Relaxed structures from a DFT study of Mg substituting for Al at the Σ3 (112)[1-10] symmetric tilt grain boundary in CsCl-type NiAl

They can include metastable forms and reference structures, such as a clean host or a free molecule. Learned potentials proposed many of the starting structures, and made any amorphous part.

A slab (Al87MgNi88), relaxed in r2SCAN with the first 24 atoms held:
176
Lattice="8.0999 4.9602 0 -8.0999 4.9602 0 0 0 37.57" pbc="T T F"
Al -3.037 2.486 18.064
Al 1.013 2.486 18.064
Ni -7.087 4.933 18.107
Ni -3.037 4.933 18.107
Ni 1.013 4.933 18.107
Ni 5.063 4.933 18.107
Al -3.037 7.446 18.064
Al 1.013 7.446 18.064
Al -1.012 0.849 19.371
Ni -5.062 3.335 19.375
Ni -1.012 3.335 19.375
Ni 3.038 3.335 19.375
Al -5.062 5.809 19.371
Al -1.012 5.809 19.371
Al 3.038 5.809 19.371
Ni -1.012 8.295 19.375
Ni -7.087 4.955 20.629
Ni -3.037 4.955 20.629
Ni 1.013 4.955 20.629
Ni 5.063 4.955 20.629
Al -3.037 2.508 20.678
Al 1.013 2.507 20.678
Al -3.037 7.468 20.678
Al 1.013 7.468 20.678
Al -3.039 4.105 6.503
Al 1.011 4.105 6.503
Al 5.061 4.105 6.503
Al 1.011 9.065 6.503
Ni 1.011 1.576 6.651
Ni -3.038 6.536 6.651
Ni 1.012 6.536 6.651
Ni 5.061 6.536 6.651
Al -1.013 2.481 7.501
Al 3.037 2.481 7.501
Al -1.013 7.441 7.501
Al 3.037 7.441 7.501
Ni -5.064 4.983 7.605
Ni -1.014 4.983 7.605
Ni 3.036 4.983 7.605
Ni 7.086 4.983 7.605
Al 1.012 0.808 8.84
Ni -3.038 3.288 8.805
Ni 1.012 3.288 8.805
Ni 5.062 3.288 8.805
Al -3.038 5.768 8.84
Al 1.012 5.768 8.84
Al 5.062 5.768 8.84
Ni 1.012 8.248 8.805
Ni -1.012 1.684 9.946
Al -5.062 4.147 9.935
Al -1.012 4.147 9.935
Al 3.037 4.147 9.935
Ni -5.062 6.644 9.946
Ni -1.012 6.644 9.946
Ni 3.038 6.644 9.946
Al -1.013 9.107 9.935
Al -3.037 2.473 11.135
Al 1.013 2.473 11.135
Ni -7.087 4.944 11.144
Ni -3.037 4.944 11.144
Ni 1.013 4.944 11.144
Ni 5.063 4.944 11.144
Al -3.037 7.433 11.135
Al 1.013 7.433 11.135
Al -1.012 0.83 12.292
Ni -5.062 3.304 12.279
Ni -1.012 3.304 12.279
Ni 3.038 3.304 12.279
Al -5.062 5.79 12.292
Al -1.012 5.79 12.292
Al 3.038 5.79 12.292
Ni -1.012 8.264 12.279
Ni 1.013 1.666 13.481
Al -3.037 4.14 13.465
Al 1.013 4.14 13.465
Al 5.063 4.14 13.465
Ni -3.037 6.626 13.481
Ni 1.013 6.626 13.481
Ni 5.063 6.626 13.481
Al 1.013 9.101 13.465
Al -1.012 2.484 14.645
Al 3.038 2.484 14.644
Ni -5.062 4.968 14.628
Ni -1.012 4.969 14.628
Ni 3.038 4.968 14.628
Ni 7.088 4.968 14.628
Al -1.012 7.445 14.645
Al 3.038 7.444 14.644
Al 1.013 0.831 15.806
Ni -3.036 3.327 15.789
Ni 1.014 3.327 15.789
Ni 5.063 3.327 15.789
Al -3.037 5.791 15.806
Al 1.013 5.791 15.806
Al 5.063 5.791 15.806
Ni 1.014 8.287 15.789
Ni -1.012 1.651 17.018
Al -5.062 4.141 16.985
Al -1.012 4.141 16.985
Al 3.038 4.141 16.985
Ni -5.062 6.611 17.018
Ni -1.012 6.612 17.018
Ni 3.038 6.611 17.018
Al -1.012 9.101 16.985
Ni -1.012 1.67 21.721
Ni -5.061 6.628 21.723
Ni -1.012 6.63 21.724
Ni 3.037 6.628 21.723
Al -5.062 4.159 21.757
Al -1.012 4.162 21.76
Al 3.038 4.16 21.757
Al -1.012 9.12 21.755
Al 1.014 0.85 22.931
Al -3.036 5.811 22.936
Al 1.012 5.811 22.935
Al 5.063 5.811 22.931
Ni -3.038 3.348 22.956
Ni 1.015 3.348 22.956
Ni 5.066 3.347 22.957
Ni 1.011 8.307 22.957
Al -1.012 2.504 24.086
Al 3.041 2.502 24.089
Ni -5.063 4.988 24.106
Ni -1.012 4.991 24.116
Ni 3.04 4.988 24.106
Ni 7.088 4.992 24.1
Al -1.012 7.464 24.096
Al 3.035 7.462 24.089
Ni 1.014 1.687 25.265
Al -3.039 4.169 25.287
Al 1.015 4.169 25.286
Al 5.066 4.168 25.287
Ni -3.033 6.649 25.278
Ni 1.009 6.649 25.278
Ni 5.062 6.647 25.265
Al 1.01 9.128 25.287
Al -1.012 0.848 26.428
Ni -5.067 3.312 26.428
Ni -1.012 3.313 26.421
Ni 3.043 3.313 26.428
Al -5.064 5.808 26.431
Al 3.04 5.808 26.431
Ni -1.012 8.277 26.446
Al -1.012 5.817 26.457
Al -3.041 2.521 27.622
Al 1.016 2.521 27.622
Ni -7.092 5.017 27.626
Ni -3.042 5.021 27.625
Ni 1.018 5.021 27.625
Ni 5.069 5.017 27.626
Al -3.031 7.478 27.641
Al 1.006 7.478 27.641
Ni -1.012 1.681 28.741
Al -5.064 4.143 28.73
Al -1.012 4.145 28.7
Al 3.039 4.143 28.729
Ni -5.065 6.624 28.757
Ni -1.013 6.637 28.842
Ni 3.039 6.624 28.757
Al -1.012 9.102 28.752
Ni 5.046 3.368 29.946
Ni 1.027 8.328 29.947
Ni -3.044 3.344 29.955
Ni 1.018 3.343 29.955
Al 1.027 0.856 30.061
Al -3.036 5.805 30.056
Al 1.01 5.805 30.057
Al 5.048 5.817 30.06
Ni -1.013 4.82 30.877
Ni -5.058 4.908 30.924
Ni 3.033 4.908 30.924
Ni 7.087 5.008 30.897
Al -1.013 2.462 31.067
Al 3.057 2.477 31.063
Al 3.017 7.437 31.063
Mg -1.013 7.454 31.36

A slab (Al87MgNi88), relaxed in r2SCAN with the first 24 atoms held:
176
Lattice="8.0999 4.9602 0 -8.0999 4.9602 0 0 0 37.57" pbc="T T F"
Al -3.037 2.486 18.064
Al 1.013 2.486 18.064
Ni -7.087 4.933 18.107
Ni -3.037 4.933 18.107
Ni 1.013 4.933 18.107
Ni 5.063 4.933 18.107
Al -3.037 7.446 18.064
Al 1.013 7.446 18.064
Al -1.012 0.849 19.371
Ni -5.062 3.335 19.375
Ni -1.012 3.335 19.375
Ni 3.038 3.335 19.375
Al -5.062 5.809 19.371
Al -1.012 5.809 19.371
Al 3.038 5.809 19.371
Ni -1.012 8.295 19.375
Ni -7.087 4.955 20.629
Ni -3.037 4.955 20.629
Ni 1.013 4.955 20.629
Ni 5.063 4.955 20.629
Al -3.037 2.508 20.678
Al 1.013 2.507 20.678
Al -3.037 7.468 20.678
Al 1.013 7.468 20.678
Mg -1.014 6.037 5.206
Al 5.087 4.073 6.449
Al 0.985 9.034 6.45
Al -3.078 4.126 6.453
Al 1.05 4.126 6.453
Ni 1.009 1.565 6.638
Ni 5.063 6.525 6.638
Ni -3.034 6.553 6.629
Ni 1.006 6.553 6.629
Al -1.014 2.489 7.478
Al 3.029 2.487 7.498
Al 3.043 7.447 7.499
Ni -5.079 4.984 7.621
Ni -1.014 4.973 7.644
Ni 3.05 4.984 7.621
Ni 7.085 4.996 7.627
Al -1.014 7.474 7.602
Al 1.01 0.814 8.83
Ni -3.03 3.303 8.775
Ni 1.004 3.302 8.775
Ni 5.046 3.297 8.798
Al -3.044 5.772 8.836
Al 1.018 5.773 8.836
Al 5.063 5.774 8.83
Ni 1.028 8.257 8.798
Ni -1.012 1.683 9.934
Al -5.054 4.146 9.937
Al -1.013 4.14 9.948
Al 3.029 4.146 9.937
Al -1.013 9.107 9.947
Ni -5.068 6.642 9.953
Ni -1.013 6.633 9.977
Ni 3.043 6.642 9.953
Al -3.035 2.475 11.125
Al 1.01 2.476 11.124
Ni -7.082 4.943 11.136
Ni -3.034 4.947 11.142
Ni 1.01 4.947 11.142
Ni 5.057 4.943 11.136
Al -3.039 7.436 11.134
Al 1.014 7.436 11.134
Al -1.012 0.828 12.286
Ni -5.058 3.302 12.276
Ni -1.013 3.296 12.277
Ni 3.033 3.302 12.276
Al -5.062 5.789 12.293
Al -1.012 5.786 12.306
Al 3.037 5.789 12.293
Ni -1.012 8.262 12.29
Ni 1.012 1.667 13.476
Al -3.035 4.141 13.465
Al 1.011 4.141 13.464
Al 5.06 4.142 13.463
Ni -3.039 6.628 13.481
Ni 1.015 6.628 13.481
Ni 5.063 6.627 13.476
Al 1.015 9.102 13.462
Al -1.012 2.484 14.643
Al 3.036 2.485 14.643
Ni -5.061 4.97 14.628
Ni -1.012 4.968 14.637
Ni 3.037 4.97 14.628
Ni 7.088 4.967 14.624
Al -1.012 7.444 14.648
Al 3.041 7.446 14.643
Al 1.013 0.831 15.804
Ni -3.036 3.327 15.79
Ni 1.012 3.327 15.79
Ni 5.061 3.327 15.788
Al -3.038 5.792 15.807
Al 1.014 5.792 15.806
Al 5.063 5.791 15.804
Ni 1.015 8.287 15.787
Ni -1.012 1.65 17.016
Al -5.062 4.142 16.984
Al -1.012 4.14 16.987
Al 3.038 4.142 16.984
Ni -5.063 6.612 17.017
Ni -1.012 6.611 17.018
Ni 3.038 6.612 17.018
Al -1.012 9.101 16.983
Ni -1.012 1.671 21.72
Ni -5.06 6.626 21.722
Ni -1.012 6.63 21.723
Ni 3.037 6.626 21.722
Al -5.062 4.158 21.756
Al -1.012 4.162 21.762
Al 3.039 4.158 21.756
Al -1.012 9.12 21.755
Al 1.013 0.848 22.931
Al -3.034 5.809 22.936
Al 1.01 5.809 22.936
Al 5.063 5.809 22.931
Ni -3.039 3.346 22.957
Ni 1.015 3.346 22.957
Ni 5.066 3.345 22.956
Ni 1.01 8.305 22.957
Al -1.012 2.5 24.086
Al 3.042 2.498 24.089
Ni -5.063 4.984 24.103
Ni -1.012 4.988 24.125
Ni 3.039 4.984 24.103
Ni 7.088 4.986 24.102
Al -1.012 7.46 24.097
Al 3.034 7.458 24.089
Ni 1.014 1.685 25.263
Al -3.039 4.166 25.288
Al 1.015 4.166 25.288
Al 5.065 4.163 25.285
Ni -3.031 6.643 25.278
Ni 1.007 6.643 25.278
Ni 5.062 6.646 25.264
Al 1.011 9.123 25.286
Al -1.013 0.847 26.425
Ni -5.066 3.308 26.43
Ni -1.012 3.319 26.421
Ni 3.042 3.308 26.43
Al -5.066 5.803 26.427
Al 3.042 5.803 26.428
Ni -1.012 8.274 26.447
Al -1.013 5.82 26.474
Al -3.038 2.513 27.626
Al 1.012 2.513 27.626
Ni -7.097 5.012 27.62
Ni -3.048 5.011 27.624
Ni 1.022 5.011 27.624
Ni 5.072 5.011 27.62
Al -3.03 7.468 27.637
Al 1.004 7.468 27.638
Ni -1.013 1.664 28.739
Al -5.07 4.133 28.731
Al -1.013 4.144 28.708
Al 3.044 4.133 28.731
Ni -5.069 6.61 28.75
Ni 3.042 6.61 28.75
Al -1.013 9.085 28.756
Ni -1.013 6.651 28.883
Ni 5.042 3.356 29.913
Ni 1.031 8.317 29.914
Ni -3.041 3.342 29.954
Ni 1.014 3.342 29.954
Al 1.027 0.845 30.067
Al -3.008 5.832 30.062
Al 0.981 5.832 30.062
Al 5.047 5.804 30.068
Ni -1.014 4.773 30.883
Ni -5.038 4.915 30.912
Ni 3.011 4.915 30.912
Ni 7.088 4.947 30.91
Al -1.013 2.424 31.058
Al 3.052 2.486 31.056
Al 3.022 7.445 31.056

A slab (Al87MgNi88), relaxed in r2SCAN with the first 24 atoms held:
176
Lattice="8.0999 4.9602 0 -8.0999 4.9602 0 0 0 37.57" pbc="T T F"
Al -3.037 2.486 18.064
Al 1.013 2.486 18.064
Ni -7.087 4.933 18.107
Ni -3.037 4.933 18.107
Ni 1.013 4.933 18.107
Ni 5.063 4.933 18.107
Al -3.037 7.446 18.064
Al 1.013 7.446 18.064
Al -1.012 0.849 19.371
Ni -5.062 3.335 19.375
Ni -1.012 3.335 19.375
Ni 3.038 3.335 19.375
Al -5.062 5.809 19.371
Al -1.012 5.809 19.371
Al 3.038 5.809 19.371
Ni -1.012 8.295 19.375
Ni -7.087 4.955 20.629
Ni -3.037 4.955 20.629
Ni 1.013 4.955 20.629
Ni 5.063 4.955 20.629
Al -3.037 2.508 20.678
Al 1.013 2.507 20.678
Al -3.037 7.468 20.678
Al 1.013 7.468 20.678
Al -2.981 4.106 6.488
Al 1.005 4.091 6.498
Al 5.068 4.092 6.498
Al 0.954 9.066 6.489
Ni 1.004 1.567 6.646
Ni -3.03 6.528 6.646
Ni 0.832 6.498 6.599
Ni 5.242 6.498 6.601
Mg 3.037 7.388 7.294
Al 3.037 2.458 7.491
Al -0.97 2.494 7.552
Ni 3.036 4.88 7.616
Ni -5.063 5.005 7.577
Ni -1.018 4.979 7.632
Ni 7.09 4.979 7.632
Al -1.056 7.454 7.553
Al 1.022 0.8 8.84
Ni -3.01 3.288 8.793
Ni 1.027 3.284 8.819
Ni 5.047 3.284 8.82
Al -3.048 5.76 8.84
Al 1.029 5.774 8.812
Al 5.045 5.774 8.812
Ni 0.984 8.248 8.794
Al -5.062 4.135 9.904
Al -1.008 4.146 9.947
Al 3.037 4.148 9.95
Ni 3.038 6.638 9.947
Al -1.017 9.106 9.947
Ni -1.012 1.678 9.953
Ni -5.062 6.64 9.954
Ni -1.012 6.638 9.953
Al -3.041 2.477 11.126
Al 1.012 2.475 11.142
Ni -7.081 4.948 11.145
Ni -3.042 4.948 11.145
Ni 1.012 4.953 11.138
Ni 5.064 4.953 11.139
Al -3.037 7.435 11.142
Al 1.016 7.437 11.127
Al -1.011 0.829 12.295
Ni -5.062 3.308 12.273
Ni -1.016 3.301 12.283
Ni 3.038 3.305 12.288
Al -5.062 5.789 12.292
Al -1.013 5.789 12.295
Al 3.038 5.795 12.287
Ni -1.008 8.261 12.283
Ni 1.013 1.666 13.484
Al -3.038 4.139 13.464
Al 1.011 4.141 13.463
Al 5.065 4.141 13.463
Ni -3.037 6.626 13.484
Ni 1.014 6.625 13.477
Ni 5.062 6.625 13.477
Al 1.014 9.1 13.465
Al -1.013 2.483 14.646
Al 3.038 2.484 14.647
Ni -5.062 4.968 14.627
Ni -1.013 4.966 14.628
Ni 3.038 4.969 14.623
Ni 7.089 4.966 14.628
Al -1.01 7.443 14.646
Al 3.038 7.445 14.641
Al 1.013 0.83 15.807
Ni -3.037 3.326 15.788
Ni 1.013 3.327 15.788
Ni 5.064 3.327 15.788
Al -3.037 5.79 15.807
Al 1.013 5.791 15.805
Al 5.063 5.791 15.805
Ni 1.015 8.287 15.788
Ni -1.013 1.65 17.019
Al -5.062 4.141 16.985
Al -1.012 4.141 16.985
Al 3.038 4.142 16.984
Ni -5.062 6.611 17.018
Ni -1.012 6.61 17.018
Ni 3.038 6.612 17.017
Al -1.012 9.101 16.985
Ni -1.012 1.669 21.723
Ni -5.062 6.629 21.723
Ni -1.012 6.629 21.723
Ni 3.038 6.629 21.723
Al -5.062 4.16 21.757
Al -1.012 4.16 21.757
Al 3.038 4.16 21.757
Al -1.012 9.12 21.757
Al 1.013 0.85 22.933
Al -3.037 5.81 22.933
Al 1.013 5.81 22.933
Al 5.063 5.81 22.933
Ni -3.037 3.347 22.957
Ni 1.013 3.347 22.957
Ni 5.063 3.347 22.957
Ni 1.014 8.307 22.957
Al -1.012 2.504 24.09
Al 3.038 2.504 24.09
Ni -5.061 4.99 24.106
Ni -1.012 4.99 24.106
Ni 3.038 4.991 24.106
Ni 7.088 4.99 24.106
Al -1.012 7.464 24.09
Al 3.038 7.464 24.09
Ni 1.013 1.689 25.272
Al -3.037 4.169 25.287
Al 1.013 4.169 25.287
Al 5.063 4.169 25.287
Ni -3.037 6.649 25.272
Ni 1.013 6.649 25.272
Ni 5.063 6.649 25.272
Al 1.013 9.129 25.287
Al -1.012 0.849 26.434
Ni -5.062 3.314 26.431
Ni -1.012 3.314 26.431
Ni 3.038 3.314 26.431
Al -5.062 5.809 26.434
Al -1.012 5.809 26.434
Al 3.038 5.809 26.434
Ni -1.012 8.274 26.431
Al -3.037 2.522 27.634
Al 1.013 2.522 27.634
Ni -7.087 5.019 27.626
Ni -3.037 5.019 27.626
Ni 1.013 5.019 27.626
Ni 5.063 5.019 27.626
Al -3.037 7.482 27.634
Al 1.013 7.482 27.634
Al -5.062 4.145 28.73
Al -1.013 4.145 28.73
Al 3.038 4.145 28.73
Al -1.012 9.106 28.73
Ni -1.012 1.666 28.764
Ni -5.062 6.626 28.764
Ni -1.012 6.626 28.763
Ni 3.038 6.627 28.764
Ni -3.038 3.36 29.966
Ni 1.012 3.36 29.966
Ni 5.061 3.36 29.966
Ni 1.011 8.32 29.966
Al 1.012 0.858 30.068
Al -3.038 5.819 30.068
Al 1.012 5.819 30.068
Al 5.062 5.819 30.068
Ni -5.063 4.915 30.918
Ni -1.013 4.915 30.918
Ni 3.037 4.915 30.918
Ni 7.087 4.915 30.918
Al -1.013 2.484 31.067
Al 3.037 2.483 31.067
Al -1.013 7.444 31.067
Al 3.037 7.444 31.067
